Relaxed point defects in LiGe2AlN4 (I-42m)

Each is one defect in a periodic cell, named by the atoms that it adds and removes. Nearby atoms may have rearranged, and its site needn't be the most stable one. Unless it was free, the lattice is the bulk crystal's, which may come from another functional.

One N vacancy (Al10Ge20Li10N39, charge +1), loosely relaxed in r2SCAN:
79
Lattice="-8.7056 4.3528 0 -4.3528 -8.7056 0 4.3528 0 8.9555" pbc="T T T"
Li -4.357 0.003 0.003
N -5.488 -7.567 1.16
N -7.561 -5.499 1.162
N -3.201 -5.515 1.174
N -9.862 -3.206 1.169
N -5.488 -3.215 1.159
N -1.148 -3.211 1.16
N -7.562 -1.149 1.157
N -3.206 -1.142 1.162
N -5.506 1.15 1.159
N -7.577 3.219 1.158
Ge -4.345 -6.548 2.232
Ge -6.52 -4.362 2.231
Ge -2.173 -4.351 2.243
Ge -10.9 -4.347 2.226
Ge -8.691 -2.182 2.24
Ge -4.353 -2.175 2.239
Ge -6.529 -0.005 2.235
Ge -2.193 0.014 2.229
Ge -8.701 2.163 2.228
Ge -4.364 2.181 2.231
N -5.369 -5.402 3.323
N -7.662 -3.332 3.314
N -3.312 -3.317 3.315
N -9.748 -1.055 3.317
N -5.385 -1.033 3.313
N -1.001 -0.996 3.291
N -7.679 1.027 3.311
N -3.325 1.044 3.315
N -5.406 3.331 3.32
Li -6.535 -6.524 4.477
Li -2.14 -6.495 4.506
Al -8.704 -4.354 4.475
Al -4.348 -4.348 4.477
Li -6.527 -2.178 4.474
Li -2.177 -2.172 4.473
Al -8.706 -0.006 4.475
Al -4.357 0.002 4.475
Li -6.534 2.169 4.476
Al -0.08 -0.077 4.558
N -7.674 -5.385 5.634
N -3.316 -5.398 5.626
N -9.752 -3.32 5.624
N -5.381 -3.32 5.633
N -1.032 -3.316 5.63
N -7.671 -1.034 5.631
N -3.314 -1.028 5.634
N 1.042 -1.033 5.642
N -5.386 1.035 5.636
N -1.031 1.05 5.642
Ge -4.346 -6.518 6.731
Ge -6.529 -4.351 6.706
Ge -2.173 -4.352 6.712
Ge -8.705 -2.174 6.707
Ge -4.351 -2.177 6.711
Ge -0.003 -2.191 6.727
Ge -6.527 -0.002 6.71
Ge -2.187 -0.003 6.731
Ge 2.182 0.004 6.728
Ge -4.354 2.178 6.711
N -5.494 -5.487 7.792
N -1.138 -5.495 7.788
N -7.567 -3.212 7.784
N -3.212 -3.217 7.789
N 1.147 -3.213 7.793
N -5.493 -1.144 7.79
N -1.14 -1.145 7.795
N 3.211 -1.143 7.792
N 1.146 1.143 7.8
N -3.206 1.154 7.795
Li -8.71 -4.352 8.941
Al -6.53 -2.18 8.939
Al -2.17 -6.52 8.952
Li -4.352 -4.358 8.953
Li 0.001 -4.358 8.954
Al -2.176 -2.185 8.953
Al 2.175 -2.174 8.952
Li -4.355 -0.002 8.952
Al -2.172 2.186 8.95

One N vacancy (Al10Ge20Li10N39, atomic moments summing to 0.7 μB), loosely relaxed in r2SCAN:
79
Lattice="-8.7056 4.3528 0 -4.3528 -8.7056 0 4.3528 0 8.9555" pbc="T T T"
Li -8.726 -4.353 0.016
Li -4.362 -4.36 0.005
Al -10.92 -2.198 0.034
Li 0.006 0.001 0.016
Al -6.508 2.179 0.001
N -7.557 -5.491 1.144
N -5.498 -3.192 1.145
N -5.494 -7.553 1.161
N -3.246 -5.514 1.199
N -9.899 -3.237 1.208
N -1.157 -3.22 1.157
N -7.576 -1.149 1.153
N -3.204 -1.147 1.152
N -5.485 1.128 1.152
N -7.553 3.194 1.162
Ge -2.201 -4.354 2.24
Ge -6.553 -4.321 2.222
Ge -8.731 -2.18 2.234
Ge -4.355 -2.17 2.231
Ge -6.53 -0.008 2.229
Ge -2.167 -0.001 2.218
Ge -8.695 2.155 2.217
Ge -4.32 2.151 2.224
Ge -4.397 -6.538 2.345
Ge -10.909 -4.407 2.359
N -5.453 -5.309 3.338
N -7.691 -3.299 3.313
N -3.319 -3.3 3.319
N -9.766 -1.04 3.319
N -5.388 -1.034 3.312
N -0.984 -1.008 3.282
N -7.675 1.017 3.309
N -3.296 1.008 3.313
N -5.315 3.244 3.338
Al 0.035 0.004 4.433
Li -6.531 -6.521 4.471
Li -2.168 -6.512 4.473
Al -8.689 -4.37 4.472
Al -4.374 -4.321 4.477
Li -6.536 -2.173 4.472
Li -2.162 -2.154 4.466
Al -8.711 -0.006 4.469
Al -4.352 -0.004 4.472
Li -6.517 2.157 4.475
N -7.665 -5.386 5.649
N -3.322 -5.381 5.614
N -9.748 -3.325 5.614
N -1.032 -3.312 5.623
N -7.675 -1.032 5.632
N -3.317 -1.032 5.639
N 1.048 -1.022 5.621
N -5.38 1.019 5.648
N -0.995 1.041 5.607
N -5.39 -3.3 5.653
Ge -4.341 -6.52 6.712
Ge -6.527 -4.349 6.721
Ge -2.177 -4.344 6.704
Ge -8.707 -2.179 6.702
Ge -4.358 -2.165 6.731
Ge 0.004 -2.173 6.7
Ge -6.531 -0.01 6.722
Ge -2.16 0.005 6.695
Ge 2.187 -0.003 6.717
Ge -4.347 2.172 6.717
N -5.484 -5.494 7.788
N -1.141 -5.491 7.773
N -7.577 -3.214 7.79
N -3.213 -3.212 7.793
N 1.139 -3.208 7.783
N -5.515 -1.156 7.82
N -1.136 -1.14 7.775
N 3.215 -1.148 7.795
N -3.186 1.145 7.784
N 1.156 1.148 7.787
Al -2.178 -2.166 8.942
Al 2.172 -2.181 8.947
Li -4.356 -0.001 8.95
Li 0.008 -0.002 8.943
Al -2.161 -6.517 8.951

One N vacancy (Al10Ge20Li10N39, charge +2, atomic moments summing to 0.6 μB), loosely relaxed in r2SCAN:
79
Lattice="-8.7056 4.3528 0 -4.3528 -8.7056 0 4.3528 0 8.9555" pbc="T T T"
Al -2.169 -2.175 0
Li -4.353 -0.007 -0.001
N -5.497 -7.562 1.142
N -7.564 3.21 1.142
N -7.566 -5.499 1.16
N -3.187 -5.501 1.174
N -9.855 -3.188 1.17
N -5.494 -3.213 1.16
N -1.136 -3.204 1.167
N -7.564 -1.144 1.16
N -3.198 -1.143 1.166
N -5.499 1.141 1.158
Ge -4.454 -6.416 2.132
Ge -10.771 -4.452 2.134
Ge -6.555 -4.331 2.224
Ge -4.356 -2.17 2.238
Ge -6.523 -0.009 2.239
Ge -2.19 0.01 2.229
Ge -4.339 2.145 2.224
Ge -8.681 2.155 2.23
Ge -2.162 -4.326 2.258
Ge -8.686 -2.156 2.254
N -5.397 -5.373 3.325
N -7.679 -3.32 3.32
N -3.315 -3.31 3.316
N -9.752 -1.043 3.322
N -5.384 -1.035 3.315
N -0.961 -0.971 3.272
N -7.669 1.027 3.315
N -3.308 1.031 3.322
N -5.378 3.301 3.325
Li -2.114 -6.466 4.542
Al -8.7 -4.354 4.487
Al -4.35 -4.335 4.484
Li -6.527 -2.174 4.48
Li -2.184 -2.177 4.476
Al -8.699 0.001 4.485
Al -4.356 -0.004 4.481
Li -6.53 2.158 4.485
Li -2.185 2.178 4.485
Al -0.133 -0.141 4.641
N -7.673 -5.389 5.638
N -3.323 -5.398 5.621
N -9.756 -3.326 5.626
N -5.388 -3.318 5.636
N -1.033 -3.311 5.632
N -7.671 -1.035 5.635
N -3.311 -1.036 5.634
N -5.383 1.031 5.638
N 1.052 -1.053 5.661
N -1.046 1.048 5.655
Ge -4.35 -6.518 6.728
Ge -6.531 -4.352 6.707
Ge -2.178 -4.349 6.708
Ge -8.706 -2.175 6.707
Ge -4.354 -2.179 6.71
Ge -0.004 -2.206 6.749
Ge -6.523 -0.005 6.71
Ge -2.201 -0.013 6.745
Ge 2.187 -0.001 6.737
Ge -4.356 2.176 6.713
N -5.494 -5.489 7.793
N -1.142 -5.492 7.783
N -7.57 -3.213 7.786
N -3.213 -3.216 7.789
N 1.156 -3.223 7.805
N -5.489 -1.144 7.792
N -1.14 -1.147 7.801
N 3.216 -1.145 7.799
N -3.217 1.145 7.799
N 1.137 1.139 7.793
Al -2.193 -6.512 8.925
Li -8.703 -4.351 8.935
Li -4.34 -4.363 8.931
Li -0.016 -4.338 8.936
Al -6.532 -2.178 8.922
Al -2.16 2.161 8.93
Al -2.183 -2.181 8.953
Li -4.358 -0.002 8.955

One N vacancy (Al20Ge40Li20N79, charge +3), relaxed in r2SCAN:
159
Lattice="8.7056 4.3528 -8.9555 4.3528 -8.7056 -8.9555 -4.3528 8.7056 -8.9555" pbc="T T T"
N 7.786 3.437 -23.624
Li 6.512 2.166 -22.397
Li 6.51 6.529 -22.38
Al 8.488 4.136 -22.136
N 7.676 1.055 -21.229
N 5.406 3.328 -21.228
N 7.64 5.404 -21.193
N 5.377 7.67 -21.236
Ge 6.522 0.004 -20.159
Ge 4.352 2.177 -20.16
Ge 6.521 8.701 -20.167
Ge 8.7 2.135 -20.086
Ge 6.484 4.355 -20.086
Ge 4.341 6.541 -20.146
N 7.555 -1.139 -19.084
N 5.497 1.155 -19.078
N 3.217 3.211 -19.07
N 7.561 3.215 -19.05
N 5.48 9.836 -19.091
N 9.861 1.123 -19.047
N 5.474 5.515 -19.046
Al 10.813 -2.158 -17.975
Li 4.398 -0.015 -17.967
Al 2.173 2.17 -17.956
Li 8.684 -0.004 -17.91
Al 6.521 2.176 -17.902
Li 4.342 4.359 -17.901
Al 6.525 6.547 -17.902
Li 4.346 8.71 -17.913
N 7.561 -3.213 -16.754
N 11.905 -3.195 -16.795
N 5.489 -1.151 -16.754
N 1.156 -1.145 -16.794
N 7.557 5.509 -16.753
N 9.838 -1.144 -16.749
N 7.554 1.146 -16.747
N 3.204 1.177 -16.733
N 1.179 3.202 -16.733
N 5.492 3.22 -16.748
N 3.211 5.504 -16.745
N 5.49 7.577 -16.748
N 3.215 9.872 -16.745
Ge 2.464 -0.244 -15.922
Ge -0.246 2.466 -15.928
Ge 10.853 -4.321 -15.684
Ge 4.428 -2.268 -15.688
Ge 8.686 -2.177 -15.671
Ge 6.533 -0.006 -15.676
Ge 10.789 0.074 -15.686
Ge 8.679 2.209 -15.675
Ge 6.529 4.376 -15.672
Ge 4.356 6.545 -15.667
Ge 2.18 8.708 -15.672
Ge 6.535 8.693 -15.666
Ge 4.385 10.859 -15.683
Ge 4.393 2.206 -15.642
Ge 2.201 4.4 -15.642
N 5.42 -3.357 -14.573
N 9.744 -3.307 -14.592
N 3.361 -1.083 -14.592
N 7.664 -1.035 -14.593
N 5.377 1.021 -14.598
N 9.697 1.067 -14.576
N 3.298 3.303 -14.59
N 7.653 3.335 -14.591
N -1.082 3.359 -14.594
N 1.021 5.386 -14.597
N 5.372 5.389 -14.598
N 3.321 7.685 -14.593
N 1.047 9.751 -14.599
N 5.399 9.752 -14.591
Al 4.355 -4.369 -13.419
Al 8.708 -4.348 -13.427
Li 2.18 -2.193 -13.419
Li 6.536 -2.181 -13.421
Al 4.373 -0.005 -13.418
Al 8.684 0.002 -13.423
Li 6.526 2.177 -13.434
Al -0.004 4.375 -13.424
Al 4.356 4.362 -13.431
Al 8.7 4.361 -13.435
Li 2.17 6.542 -13.44
Li 6.523 6.53 -13.435
Al 0 8.715 -13.441
Al 4.355 8.713 -13.433
Li 2.288 2.289 -13.302
N 5.39 -5.393 -12.262
N 3.324 -3.32 -12.269
N 7.679 -3.321 -12.267
N 5.388 -1.037 -12.265
N 3.303 1.014 -12.282
N 7.655 1.035 -12.271
N 1.013 3.304 -12.287
N 5.375 3.312 -12.283
N -1.04 5.393 -12.276
N 3.302 5.384 -12.29
N 7.662 5.387 -12.273
N 1.031 7.68 -12.282
N 5.38 7.677 -12.275
N -1.032 9.742 -12.277
N 1.049 -1.064 -12.234
Ge 4.347 -6.535 -11.204
Ge 2.178 -4.356 -11.203
Ge 6.532 -4.351 -11.197
Ge 4.358 -2.181 -11.19
Ge 2.185 0 -11.162
Ge 6.526 0.003 -11.185
Ge -0.003 2.187 -11.166
Ge 4.353 2.177 -11.191
Ge 8.694 2.179 -11.207
Ge 6.522 4.346 -11.207
Ge 2.172 4.356 -11.197
Ge 0.005 6.534 -11.206
Ge 4.333 6.53 -11.215
Ge -2.179 8.705 -11.211
N 5.492 -7.567 -10.122
N 3.208 -5.498 -10.113
N 5.505 -3.21 -10.112
N 3.214 -1.149 -10.108
N 7.558 -1.136 -10.109
N 1.138 1.142 -10.111
N 5.486 1.145 -10.112
N -1.152 3.22 -10.118
N 3.197 3.202 -10.128
N 7.559 3.214 -10.121
N 1.137 5.493 -10.125
N 5.466 5.483 -10.141
N -1.142 7.566 -10.121
Li 4.333 -4.306 -9.003
Al 6.53 -2.17 -8.954
Al 2.176 2.176 -8.95
Al 6.529 2.184 -8.964
Li 0.006 4.345 -8.961
Li 4.341 4.344 -8.965
Al -2.155 6.472 -9.019
Al 2.181 6.522 -8.969
Al 2.176 -2.169 -8.947
Li -0.001 0.008 -8.94
Li 4.353 0.001 -8.95
N 3.207 -3.217 -7.788
N 1.143 -1.14 -7.791
N 5.5 -1.138 -7.793
N 3.214 1.147 -7.796
N 1.144 3.21 -7.795
N 5.51 3.22 -7.79
N -1.143 5.492 -7.795
Ge 4.349 -2.158 -6.717
Ge 2.173 0.011 -6.715
Ge 0.002 2.177 -6.716
Ge 4.355 2.174 -6.718
Ge 2.201 4.325 -6.72
N 3.319 -1.025 -5.641
N 1.031 1.038 -5.637
N -1.032 3.32 -5.634
N 3.339 3.316 -5.633
Li 2.17 -2.161 -4.477
Li 2.177 2.178 -4.479
N 1.026 -1.03 -3.32
Li 0.003 0.007 -0.036

One N vacancy (Al20Ge40Li20N79, charge -1), loosely relaxed in r2SCAN:
159
Lattice="8.7056 4.3528 -8.9555 4.3528 -8.7056 -8.9555 -4.3528 8.7056 -8.9555" pbc="T T T"
N 7.709 3.355 -23.586
Li 6.551 2.206 -22.406
Li 6.518 6.545 -22.396
N 7.706 5.384 -21.271
N 7.671 1.041 -21.241
N 5.378 3.311 -21.222
N 5.37 7.679 -21.219
Ge 6.53 0.012 -20.151
Ge 8.707 2.207 -20.188
Ge 6.549 4.357 -20.185
Ge 4.339 2.176 -20.125
Ge 4.349 6.521 -20.145
Ge 6.523 8.711 -20.144
N 7.568 -1.139 -19.086
N 5.491 1.141 -19.061
N 9.842 1.166 -19.1
N 7.559 3.213 -19.088
N 5.506 5.485 -19.086
N 5.502 9.854 -19.059
N 3.182 3.175 -19.024
Al 10.878 -2.158 -17.893
Li 0.004 0.009 -17.856
Li 4.333 -0.002 -17.867
Li 8.695 0.023 -17.932
Al 6.521 2.188 -17.916
Li 4.344 4.343 -17.907
Li 8.698 4.364 -17.93
Al 2.172 6.517 -17.899
Al 6.527 6.525 -17.92
Li 4.357 8.704 -17.905
Al 2.129 2.13 -17.822
N 7.578 -3.225 -16.76
N 5.532 -1.16 -16.769
N 9.818 -1.116 -16.761
N 7.556 1.158 -16.76
N 7.555 5.494 -16.755
N 5.497 7.554 -16.751
N 3.202 9.84 -16.753
N 11.888 -3.183 -16.739
N 1.169 -1.164 -16.739
N 3.161 1.084 -16.666
N 1.082 3.172 -16.677
N 5.479 3.201 -16.743
N 3.196 5.48 -16.739
Ge 10.88 -4.341 -15.692
Ge 4.422 -2.233 -15.689
Ge 8.708 -2.175 -15.675
Ge 6.533 0.001 -15.682
Ge 10.823 0.066 -15.687
Ge 4.326 2.145 -15.668
Ge 8.672 2.213 -15.679
Ge 2.141 4.328 -15.667
Ge 6.508 4.357 -15.677
Ge 4.342 6.524 -15.677
Ge 2.178 8.699 -15.673
Ge 4.366 10.88 -15.695
Ge 2.137 -0.09 -15.432
Ge -0.087 2.142 -15.44
N 5.443 -3.379 -14.6
N 9.727 -3.327 -14.592
N 3.464 -1.165 -14.563
N 7.672 -1.032 -14.595
N 5.402 1.03 -14.59
N 9.682 1.089 -14.594
N 3.308 3.309 -14.584
N 7.651 3.347 -14.589
N -1.168 3.459 -14.562
N 1.024 5.399 -14.588
N 5.375 5.389 -14.594
N 3.32 7.67 -14.594
N 1.044 9.735 -14.59
N 5.387 9.73 -14.6
Al 0.099 0.094 -13.589
Li 2.168 2.171 -13.475
Al 4.372 -4.365 -13.435
Al 8.701 -4.362 -13.429
Li 2.197 -2.185 -13.443
Li 6.54 -2.195 -13.431
Al 4.396 -0.043 -13.439
Al 8.696 0.012 -13.432
Li 6.532 2.179 -13.429
Al 4.349 4.347 -13.437
Al -0.043 4.387 -13.438
Li 2.173 6.532 -13.434
Li 6.53 6.529 -13.435
Al -0.001 8.71 -13.428
Al 4.354 8.708 -13.439
N 5.387 -5.399 -12.257
N 3.333 -3.332 -12.273
N 7.666 -3.344 -12.25
N 1.034 -0.998 -12.318
N 3.329 1.021 -12.308
N 7.674 1.039 -12.254
N 1.021 3.322 -12.305
N 5.392 3.327 -12.272
N 3.323 5.387 -12.281
N 7.672 5.392 -12.263
N 1.036 7.679 -12.27
N 5.388 7.676 -12.279
N -1.035 9.738 -12.262
N 5.414 -1.048 -12.246
N -1.042 5.41 -12.248
Ge 4.349 -6.53 -11.172
Ge 6.523 -4.377 -11.161
Ge 2.177 -4.348 -11.197
Ge 4.359 -2.189 -11.188
Ge 2.18 -0.002 -11.221
Ge 6.541 -0.004 -11.177
Ge -0.001 2.174 -11.216
Ge 4.357 2.169 -11.216
Ge 8.71 2.183 -11.177
Ge 2.175 4.347 -11.216
Ge 6.531 4.359 -11.182
Ge 0.005 6.541 -11.182
Ge 4.358 6.531 -11.201
Ge -2.178 8.71 -11.175
N 5.482 -7.573 -10.098
N 3.2 -5.488 -10.112
N 5.487 -3.224 -10.093
N 7.566 -1.155 -10.098
N 3.211 -1.135 -10.133
N 1.149 1.143 -10.138
N 5.493 1.145 -10.119
N -1.143 3.2 -10.127
N 3.209 3.199 -10.138
N 7.563 3.215 -10.102
N 1.155 5.489 -10.126
N 5.496 5.506 -10.114
N -1.135 7.569 -10.106
Al 2.161 -2.152 -8.976
Li 4.354 -0.005 -8.963
Al 2.183 2.162 -8.972
Al 6.527 2.174 -8.954
Li 0.014 4.334 -8.972
Li 4.359 4.342 -8.969
Al 2.201 6.518 -8.97
Li 4.337 -4.375 -8.912
Al -2.157 6.535 -8.937
N 3.185 -3.173 -7.813
N 1.128 -1.124 -7.806
N 5.492 -1.143 -7.795
N 3.213 1.133 -7.801
N 1.154 3.188 -7.809
N 5.491 3.199 -7.797
N -1.116 5.469 -7.809
Ge 4.344 -2.176 -6.721
Ge 2.171 0.001 -6.72
Ge 0 2.172 -6.724
Ge 4.363 2.159 -6.721
Ge 2.21 4.314 -6.73
Ge -2.168 4.353 -6.723
N 3.316 -1.026 -5.638
N 1.031 1.034 -5.638
N -1.027 3.315 -5.641
N 3.337 3.29 -5.636
Li 2.164 -2.165 -4.473
Al -0.005 0.007 -4.471
Li 2.176 2.17 -4.47
N 1.029 -1.023 -3.306

One N vacancy (Al10Ge20Li10N39, charge +3), loosely relaxed in HSE06:
79
Lattice="-8.7056 4.3528 0 -4.3528 -8.7056 0 4.3528 0 8.9555" pbc="T T T"
Al -6.544 -2.177 0.001
Al -2.155 -2.174 0.006
Li -8.721 -0.007 0.008
Li -4.349 -0.019 -0.001
N -5.497 -7.542 1.127
N -7.539 3.21 1.129
N -7.574 -5.499 1.17
N -3.171 -5.5 1.191
N -9.865 -3.169 1.189
N -5.505 -3.214 1.171
N -1.122 -3.19 1.19
N -7.566 -1.141 1.175
N -3.181 -1.14 1.179
N -5.488 1.14 1.166
Ge -4.598 -6.227 1.975
Ge -10.58 -4.599 1.979
Ge -6.611 -4.28 2.231
Ge -4.357 -2.162 2.235
Ge -6.516 -0.011 2.243
Ge -2.166 0.007 2.231
Ge -4.29 2.088 2.234
Ge -8.648 2.153 2.236
Ge -2.155 -4.301 2.272
Ge -8.695 -2.125 2.271
N -0.903 -0.938 3.245
N -5.433 -5.345 3.306
N -7.716 -3.295 3.329
N -3.328 -3.31 3.306
N -9.758 -1.022 3.325
N -5.379 -1.034 3.31
N -7.652 1.028 3.313
N -3.277 1.002 3.33
N -5.345 3.272 3.312
Al -8.701 -4.355 4.501
Al -4.36 -4.325 4.483
Li -6.53 -2.165 4.49
Li -2.197 -2.194 4.47
Al -8.687 0.016 4.494
Al -4.353 -0.015 4.492
Li -6.523 2.152 4.493
Li -2.186 2.173 4.492
Li -2.062 -6.403 4.61
Al -0.221 -0.241 4.738
N -7.674 -5.392 5.645
N -3.338 -5.394 5.624
N -9.763 -3.332 5.636
N -5.396 -3.322 5.645
N -1.026 -3.301 5.645
N -7.677 -1.03 5.65
N -3.307 -1.048 5.643
N -5.379 1.025 5.648
N 1.053 -1.073 5.683
N -1.066 1.034 5.67
Ge -4.362 -6.524 6.717
Ge -0.003 -6.528 6.708
Ge -6.538 -4.356 6.709
Ge -2.185 -4.34 6.703
Ge -4.361 -2.185 6.711
Ge -6.518 -0.009 6.715
Ge 2.184 -0.007 6.742
Ge -4.36 2.175 6.714
Ge 0.006 -2.223 6.783
Ge -2.221 -0.023 6.763
N -5.499 -5.497 7.79
N -1.153 -5.49 7.777
N -7.574 -3.212 7.778
N -3.211 -3.21 7.781
N 1.171 -3.23 7.817
N -5.491 -1.151 7.792
N -1.143 -1.152 7.805
N 3.219 -1.143 7.797
N -3.238 1.128 7.797
N 1.118 1.131 7.775
Al -2.232 -6.511 8.891
Li -4.322 -4.357 8.897
Li -8.695 -4.346 8.926
Li -0.022 -4.31 8.91
Al -6.543 -2.182 8.911
Al -2.158 2.118 8.901

One N vacancy (Al10Ge20Li10N39, charge +2, atomic moments summing to 0.5 μB), relaxed in HSE06:
79
Lattice="-8.7056 4.3528 0 -4.3528 -8.7056 0 4.3528 0 8.9555" pbc="T T T"
Al -6.535 -2.181 0
Al -2.168 -2.176 0
Li -8.713 -0.003 0.001
Li -4.354 -0.008 0
N -5.496 -7.559 1.147
N -7.559 3.211 1.147
N -7.565 -5.499 1.169
N -3.185 -5.503 1.18
N -9.855 -3.188 1.178
N -5.497 -3.215 1.168
N -1.136 -3.201 1.177
N -7.562 -1.143 1.167
N -3.195 -1.144 1.173
N -5.496 1.147 1.166
Ge -4.461 -6.402 2.118
Ge -10.758 -4.459 2.121
Ge -6.564 -4.322 2.229
Ge -4.357 -2.17 2.236
Ge -6.52 -0.008 2.237
Ge -2.186 0.008 2.229
Ge -4.329 2.139 2.23
Ge -8.678 2.157 2.231
Ge -2.161 -4.327 2.258
Ge -8.688 -2.15 2.254
N -5.4 -5.372 3.31
N -7.69 -3.315 3.317
N -3.319 -3.314 3.306
N -9.751 -1.038 3.318
N -5.38 -1.032 3.309
N -0.958 -0.972 3.266
N -7.665 1.028 3.306
N -3.303 1.024 3.317
N -5.375 3.304 3.314
Al -8.7 -4.354 4.491
Al -4.352 -4.337 4.481
Li -6.527 -2.172 4.481
Li -2.187 -2.183 4.474
Al -8.694 0.004 4.484
Al -4.354 -0.005 4.484
Li -6.528 2.16 4.484
Li -2.186 2.179 4.485
Li -2.107 -6.457 4.552
Al -0.145 -0.152 4.647
N -7.673 -5.388 5.646
N -3.326 -5.396 5.629
N -9.756 -3.326 5.635
N -5.386 -3.322 5.641
N -1.029 -3.311 5.639
N -7.673 -1.032 5.643
N -3.31 -1.038 5.641
N -5.383 1.03 5.644
N 1.046 -1.054 5.666
N -1.048 1.042 5.66
Ge -4.352 -6.522 6.724
Ge -6.532 -4.351 6.708
Ge -2.178 -4.345 6.707
Ge -8.704 -2.175 6.707
Ge -4.354 -2.181 6.71
Ge -6.522 -0.005 6.712
Ge -2.205 -0.013 6.746
Ge 2.183 -0.001 6.734
Ge -4.357 2.175 6.712
Ge -0.002 -2.208 6.754
N -5.495 -5.492 7.786
N -1.145 -5.494 7.777
N -7.568 -3.21 7.781
N -3.21 -3.213 7.784
N 1.158 -3.222 7.801
N -5.49 -1.146 7.786
N -1.143 -1.148 7.794
N 3.213 -1.144 7.791
N -3.219 1.144 7.793
N 1.135 1.139 7.786
Al -2.198 -6.513 8.923
Li -8.703 -4.352 8.933
Li -4.339 -4.363 8.929
Li -0.016 -4.338 8.935
Al -6.531 -2.179 8.924
Al -2.161 2.155 8.927

One N vacancy (Al10Ge20Li10N39, charge +1), relaxed in HSE06:
79
Lattice="-8.7056 4.3528 0 -4.3528 -8.7056 0 4.3528 0 8.9555" pbc="T T T"
Al -6.528 -2.184 0
Li -4.358 0.003 0.002
N -5.486 -7.566 1.168
N -7.559 -5.501 1.17
N -3.2 -5.518 1.18
N -9.862 -3.206 1.177
N -5.491 -3.218 1.166
N -1.147 -3.209 1.17
N -7.561 -1.148 1.165
N -3.204 -1.143 1.17
N -5.504 1.154 1.167
N -7.574 3.221 1.165
Ge -4.335 -6.556 2.232
Ge -6.522 -4.361 2.236
Ge -2.174 -4.352 2.242
Ge -10.908 -4.338 2.228
Ge -8.693 -2.179 2.241
Ge -4.355 -2.176 2.237
Ge -6.527 -0.003 2.234
Ge -2.192 0.014 2.228
Ge -8.698 2.165 2.228
Ge -4.362 2.182 2.235
N -5.363 -5.409 3.309
N -7.668 -3.331 3.307
N -3.315 -3.319 3.306
N -9.746 -1.049 3.312
N -5.383 -1.031 3.306
N -0.999 -0.995 3.284
N -7.679 1.027 3.303
N -3.326 1.039 3.308
N -5.41 3.339 3.308
Li -6.535 -6.524 4.475
Li -2.132 -6.486 4.515
Al -8.706 -4.354 4.475
Al -4.348 -4.352 4.474
Li -6.527 -2.178 4.473
Li -2.18 -2.175 4.472
Al -8.703 -0.004 4.477
Al -4.357 0.003 4.477
Li -6.533 2.171 4.474
Al -0.082 -0.079 4.558
N -7.675 -5.384 5.64
N -3.317 -5.397 5.633
N -9.751 -3.321 5.632
N -5.379 -3.324 5.637
N -1.031 -3.316 5.637
N -7.672 -1.035 5.64
N -3.315 -1.029 5.641
N 1.038 -1.032 5.647
N -5.387 1.035 5.642
N -1.031 1.044 5.646
Ge -4.348 -6.521 6.727
Ge -6.529 -4.351 6.706
Ge -2.174 -4.35 6.712
Ge -8.703 -2.176 6.709
Ge -4.352 -2.179 6.709
Ge -0.001 -2.192 6.729
Ge -6.527 -0.002 6.71
Ge -2.19 -0.001 6.731
Ge 2.181 0.004 6.725
Ge -4.355 2.179 6.709
N -5.496 -5.49 7.786
N -1.141 -5.497 7.781
N -7.563 -3.21 7.779
N -3.21 -3.213 7.785
N 1.149 -3.213 7.788
N -5.493 -1.146 7.783
N -1.142 -1.145 7.786
N 3.207 -1.145 7.785
N 1.146 1.145 7.792
N -3.208 1.156 7.789
Li -8.711 -4.353 8.939
Al -6.527 -2.179 8.94
Al -2.172 -6.522 8.952
Li -4.352 -4.358 8.953
Li 0 -4.359 8.954
Al 2.176 -2.175 8.954
Li -4.356 -0.002 8.953
Al -2.174 2.184 8.951

One N vacancy (Al10Ge20Li10N39, atomic moments summing to 0.7 μB), loosely relaxed in HSE06:
79
Lattice="-8.7056 4.3528 0 -4.3528 -8.7056 0 4.3528 0 8.9555" pbc="T T T"
Li -8.726 -4.354 0.015
Li -4.363 -4.36 0.005
Al -10.919 -2.197 0.036
Li 0.006 0 0.016
Al -6.509 2.176 0
N -5.494 -7.551 1.168
N -7.556 -5.494 1.151
N -3.248 -5.517 1.206
N -9.899 -3.238 1.214
N -5.501 -3.193 1.153
N -1.156 -3.219 1.167
N -7.575 -1.147 1.161
N -3.203 -1.148 1.16
N -5.484 1.132 1.16
N -7.548 3.194 1.168
Ge -2.201 -4.356 2.237
Ge -6.559 -4.317 2.224
Ge -8.735 -2.176 2.231
Ge -4.356 -2.171 2.23
Ge -6.528 -0.008 2.229
Ge -2.162 -0.005 2.218
Ge -4.315 2.149 2.228
Ge -8.694 2.159 2.216
Ge -4.392 -6.544 2.349
Ge -10.916 -4.398 2.362
N -5.452 -5.31 3.323
N -7.698 -3.295 3.305
N -3.322 -3.303 3.31
N -9.763 -1.034 3.313
N -5.385 -1.032 3.306
N -0.98 -1.007 3.281
N -7.675 1.018 3.3
N -3.293 1.002 3.306
N -5.318 3.248 3.324
Al 0.038 0.006 4.434
Li -6.531 -6.52 4.469
Li -2.161 -6.506 4.479
Al -8.69 -4.371 4.469
Al -4.375 -4.325 4.473
Li -6.536 -2.173 4.471
Li -2.165 -2.157 4.465
Al -8.708 -0.004 4.471
Al -4.35 -0.003 4.474
Li -6.516 2.159 4.473
N -3.325 -5.38 5.62
N -9.745 -3.328 5.621
N -1.031 -3.313 5.63
N -7.675 -1.032 5.64
N -3.319 -1.033 5.646
N 1.046 -1.021 5.627
N -0.996 1.036 5.611
N -7.667 -5.384 5.655
N -5.389 -3.305 5.657
N -5.38 1.019 5.655
Ge -4.342 -6.524 6.709
Ge -6.528 -4.348 6.721
Ge -2.177 -4.344 6.702
Ge -8.707 -2.179 6.704
Ge -4.36 -2.168 6.73
Ge 0.005 -2.174 6.701
Ge -6.532 -0.009 6.723
Ge -2.16 0.004 6.695
Ge 2.185 -0.001 6.716
Ge -4.346 2.172 6.716
N -5.485 -5.498 7.78
N -1.144 -5.493 7.767
N -7.574 -3.211 7.785
N -3.21 -3.21 7.786
N 1.141 -3.206 7.779
N -5.516 -1.156 7.813
N -1.138 -1.142 7.77
N -3.185 1.145 7.777
N 1.155 1.15 7.78
N -5.494 3.204 7.787
Al -2.179 -2.166 8.945
Al 2.175 -2.182 8.95
Li -4.357 0 8.95
Li 0.007 -0.002 8.944
Al -2.162 -6.519 8.95
